Relaxed crystal structures

Pb5Bi2O8 (I4/mmm), relaxed in r2SCAN+rVV10:
{"group": "I4/mmm", "cell": {"a": 3.961, "c": 36.176}, "sites": [["Pb", "2a", 0, 0, 0], ["Pb", "4e", 0, 0, 0.1472], ["Pb", "4e", 0, 0, 0.2868], ["Bi", "4e", 0, 0, 0.4273], ["O", "8g", 0, 0.5, 0.0474], ["O", "8g", 0, 0.5, 0.1803]]}

Pb5Bi2O8 (P1), relaxed in r2SCAN+rVV10:
{"group": "P1", "cell": {"a": 6.121, "b": 5.686, "c": 9.282, "alpha": 88.16, "beta": 97.53, "gamma": 64.55}, "sites": [["Bi", "1a", 0, 0, 0], ["Bi", "1a", 0.0808, 0.5717, 0.6871], ["Pb", "1a", 0.8544, 0.6511, 0.2837], ["Pb", "1a", 0.2684, 0.9642, 0.4136], ["Pb", "1a", 0.7008, 0.2577, 0.5686], ["Pb", "1a", 0.4402, 0.3825, 0.1657], ["Pb", "1a", 0.5162, 0.8674, 0.8209], ["O", "1a", 0.1518, 0.2735, 0.2194], ["O", "1a", 0.7897, 0.5001, 0.7536], ["O", "1a", 0.2799, 0.6324, 0.9543], ["O", "1a", 0.7024, 0.9116, 0.0295], ["O", "1a", -0.0346, 0.8507, 0.492], ["O", "1a", 0.008, 0.3292, 0.5106], ["O", "1a", 0.1417, 0.7766, 0.2234], ["O", "1a", 0.8467, 0.9548, 0.7617]]}

BiHgO2Br (C2/c), relaxed in r2SCAN+rVV10:
{"group": "C2/c", "cell": {"a": 6.052, "b": 12.163, "c": 5.582, "beta": 85.35}, "sites": [["Hg", "4e", 0, 0.44, 0.25], ["Bi", "4e", 0, 0.0951, 0.25], ["Br", "4e", 0, 0.7091, 0.25], ["O", "8f", 0.1912, 0.0327, -0.0912]]}

BiHgO2I (C2/c), relaxed in r2SCAN+rVV10:
{"group": "C2/c", "cell": {"a": 6.179, "b": 13.1, "c": 5.614, "beta": 83.89}, "sites": [["Hg", "4e", 0, 0.4433, 0.25], ["Bi", "4e", 0, 0.0864, 0.25], ["I", "4e", 0, 0.7085, 0.25], ["O", "8f", 0.1887, 0.0324, -0.0995]]}

Pb5Bi2O8 (P1), relaxed in r2SCAN+rVV10:
{"group": "P1", "cell": {"a": 5.57, "b": 4.17, "c": 13.495, "alpha": 85.54, "beta": 73.51, "gamma": 89.53}, "sites": [["Bi", "1a", 0.78, 0, 0], ["Bi", "1a", 0.1922, 0.2395, 0.1216], ["Pb", "1a", 0.7267, 0.7207, 0.289], ["Pb", "1a", 0.1239, 0.1825, 0.4198], ["Pb", "1a", 0.6056, 0.6518, 0.5715], ["Pb", "1a", 0.9468, 0.1146, 0.7122], ["Pb", "1a", 0.4291, 0.5812, 0.8616], ["O", "1a", 0.0071, 0.7639, 0.1317], ["O", "1a", 0.5198, 1.0352, 0.1494], ["O", "1a", 0.9674, 0.2205, 0.278], ["O", "1a", 0.9289, 0.6861, 0.4262], ["O", "1a", 0.8002, 0.1502, 0.5717], ["O", "1a", 0.7502, 0.6146, 0.7154], ["O", "1a", 0.6129, 0.0775, 0.8626], ["O", "1a", 0.6238, 0.5432, 0.9896]]}

LuBiO2Se (Cmcm), relaxed in r2SCAN+rVV10:
{"group": "Cmcm", "cell": {"a": 5.399, "b": 11.894, "c": 5.381}, "sites": [["Lu", "4c", 0, 0.405, 0.25], ["Bi", "4c", 0, 0.1028, 0.25], ["Se", "4c", 0, 0.7496, 0.25], ["O", "8e", 0.2549, 0, 0]]}
